Relaxed structures from a DFT study of CH2CH2OH adsorbed on Rh(111)

They can include metastable forms and reference structures, such as a clean host or a free molecule. Learned potentials proposed many of the starting structures, and made any amorphous part.

A slab (C2H5ORh64), relaxed in rev-vdW-DF2 with the first 32 atoms held:
72
Lattice="10.7803 0 0 -5.3901 9.336 0 0 0 25" pbc="T T F"
Rh 0 1.556 6
Rh 2.695 1.556 6
Rh 5.39 1.556 6
Rh 8.085 1.556 6
Rh -1.347 3.89 6
Rh 1.347 3.89 6
Rh 4.043 3.89 6
Rh 6.738 3.89 6
Rh -2.695 6.224 6
Rh 0 6.224 6
Rh 2.695 6.224 6
Rh 5.39 6.224 6
Rh -4.043 8.558 6
Rh -1.348 8.558 6
Rh 1.348 8.558 6
Rh 4.043 8.558 6
Rh 1.347 0.778 8.2
Rh 4.043 0.778 8.2
Rh 6.738 0.778 8.2
Rh 9.433 0.778 8.2
Rh 0 3.112 8.2
Rh 2.695 3.112 8.2
Rh 5.39 3.112 8.2
Rh 8.085 3.112 8.2
Rh -1.347 5.446 8.2
Rh 1.347 5.446 8.2
Rh 4.043 5.446 8.2
Rh 6.738 5.446 8.2
Rh -2.695 7.78 8.2
Rh 0 7.78 8.2
Rh 2.695 7.78 8.2
Rh 5.39 7.78 8.2
Rh -0.005 0.007 10.364
Rh 2.687 0.008 10.365
Rh 5.384 0.002 10.361
Rh 8.079 0.001 10.364
Rh -1.349 2.34 10.364
Rh 1.343 2.348 10.377
Rh 4.033 2.34 10.361
Rh 6.733 2.338 10.364
Rh -2.696 4.671 10.366
Rh 0.007 4.666 10.379
Rh 2.682 4.669 10.388
Rh 5.378 4.672 10.364
Rh -1.347 7 10.362
Rh 1.348 6.997 10.378
Rh 4.025 6.996 10.389
Rh 6.729 7.006 10.362
Rh -0.012 1.56 12.527
Rh 2.692 1.553 12.528
Rh 5.384 1.558 12.529
Rh 8.077 1.56 12.53
Rh -1.368 3.894 12.528
Rh 4.054 3.88 12.523
Rh 6.732 3.894 12.531
Rh -2.706 6.233 12.53
Rh -0.034 6.242 12.524
Rh 5.402 6.23 12.527
Rh -4.05 8.563 12.53
Rh -1.36 8.566 12.531
Rh 1.332 8.579 12.526
Rh 4.041 8.573 12.529
Rh 1.336 3.888 12.644
Rh 2.699 6.237 12.584
C 1.338 3.991 14.74
O 2.591 6.141 14.794
H 1.759 6.623 14.983
H 1.395 2.95 15.101
H 3.457 4.324 15.104
H 0.363 4.406 15.052
C 2.479 4.782 15.328
H 2.385 4.883 16.426

A slab (C2H5ORh64), relaxed in rev-vdW-DF2 with the first 32 atoms held:
72
Lattice="10.7803 0 0 -5.3901 9.336 0 0 0 25" pbc="T T F"
Rh 0 1.556 6
Rh 2.695 1.556 6
Rh 5.39 1.556 6
Rh 8.085 1.556 6
Rh -1.347 3.89 6
Rh 1.347 3.89 6
Rh 4.043 3.89 6
Rh 6.738 3.89 6
Rh -2.695 6.224 6
Rh 0 6.224 6
Rh 2.695 6.224 6
Rh 5.39 6.224 6
Rh -4.043 8.558 6
Rh -1.348 8.558 6
Rh 1.348 8.558 6
Rh 4.043 8.558 6
Rh 1.347 0.778 8.2
Rh 4.043 0.778 8.2
Rh 6.738 0.778 8.2
Rh 9.433 0.778 8.2
Rh 0 3.112 8.2
Rh 2.695 3.112 8.2
Rh 5.39 3.112 8.2
Rh 8.085 3.112 8.2
Rh -1.347 5.446 8.2
Rh 1.347 5.446 8.2
Rh 4.043 5.446 8.2
Rh 6.738 5.446 8.2
Rh -2.695 7.78 8.2
Rh 0 7.78 8.2
Rh 2.695 7.78 8.2
Rh 5.39 7.78 8.2
Rh 0 0.006 10.365
Rh 2.691 0.012 10.376
Rh 5.383 0.005 10.361
Rh 8.081 0.005 10.365
Rh -1.347 2.338 10.367
Rh 1.352 2.332 10.379
Rh 4.027 2.329 10.38
Rh 6.726 2.339 10.367
Rh -0.001 4.667 10.364
Rh 2.692 4.666 10.367
Rh 5.377 4.665 10.379
Rh 8.079 4.673 10.364
Rh -4.046 7.011 10.366
Rh -1.356 7.011 10.365
Rh 1.343 7.005 10.363
Rh 4.038 7.005 10.364
Rh -0.014 1.561 12.532
Rh 5.405 1.553 12.525
Rh 8.082 1.562 12.532
Rh -1.359 3.9 12.532
Rh 1.32 3.91 12.523
Rh 6.742 3.899 12.532
Rh -2.701 6.231 12.532
Rh -0.01 6.232 12.529
Rh 2.687 6.243 12.526
Rh 5.389 6.237 12.533
Rh -4.052 8.568 12.529
Rh -1.35 8.559 12.527
Rh 1.343 8.562 12.528
Rh 4.036 8.563 12.53
Rh 4.046 3.904 12.555
Rh 2.694 1.572 12.652
H 3.85 3.711 14.553
C 2.867 1.757 14.727
H 3.732 1.148 15.035
H 1.948 1.318 15.146
H 2.125 3.779 15.065
C 3.05 3.178 15.194
O 3.499 3.181 16.538
H 3.496 4.096 16.871

A slab (C2H5ORh64), relaxed in rev-vdW-DF2 with the first 32 atoms held:
72
Lattice="10.7803 0 0 -5.3901 9.336 0 0 0 25" pbc="T T F"
Rh 0 1.556 6
Rh 2.695 1.556 6
Rh 5.39 1.556 6
Rh 8.085 1.556 6
Rh -1.347 3.89 6
Rh 1.347 3.89 6
Rh 4.043 3.89 6
Rh 6.738 3.89 6
Rh -2.695 6.224 6
Rh 0 6.224 6
Rh 2.695 6.224 6
Rh 5.39 6.224 6
Rh -4.043 8.558 6
Rh -1.348 8.558 6
Rh 1.348 8.558 6
Rh 4.043 8.558 6
Rh 1.347 0.778 8.2
Rh 4.043 0.778 8.2
Rh 6.738 0.778 8.2
Rh 9.433 0.778 8.2
Rh 0 3.112 8.2
Rh 2.695 3.112 8.2
Rh 5.39 3.112 8.2
Rh 8.085 3.112 8.2
Rh -1.347 5.446 8.2
Rh 1.347 5.446 8.2
Rh 4.043 5.446 8.2
Rh 6.738 5.446 8.2
Rh -2.695 7.78 8.2
Rh 0 7.78 8.2
Rh 2.695 7.78 8.2
Rh 5.39 7.78 8.2
Rh 0.003 0 10.364
Rh 8.074 0.003 10.365
Rh 1.344 2.333 10.366
Rh 4.037 2.333 10.364
Rh 6.73 2.333 10.362
Rh 9.425 2.339 10.363
Rh -2.699 4.683 10.385
Rh -0.01 4.677 10.366
Rh 2.689 4.67 10.364
Rh 5.385 4.672 10.363
Rh -4.038 7.002 10.377
Rh -1.355 7.015 10.394
Rh 1.337 7.006 10.362
Rh 4.037 7.006 10.36
Rh -2.69 9.333 10.377
Rh -0.012 9.334 10.374
Rh -0.016 1.563 12.53
Rh 2.682 1.572 12.529
Rh 5.379 1.564 12.527
Rh 8.075 1.561 12.531
Rh -1.35 3.88 12.528
Rh 1.341 3.892 12.531
Rh 4.035 3.896 12.531
Rh 6.723 3.885 12.529
Rh 0.016 6.217 12.527
Rh 2.69 6.228 12.528
Rh 5.361 6.224 12.525
Rh -4.074 8.58 12.522
Rh 1.346 8.562 12.527
Rh 4.028 8.565 12.53
Rh -2.707 6.223 12.581
Rh -1.356 8.566 12.648
C -1.433 8.447 14.742
O -2.678 6.376 14.787
H -3.584 8.266 14.993
H 3.971 0.152 15.102
H 7.269 5.947 15.069
H -0.51 7.945 15.075
C -2.646 7.75 15.29
H -2.615 7.682 16.395
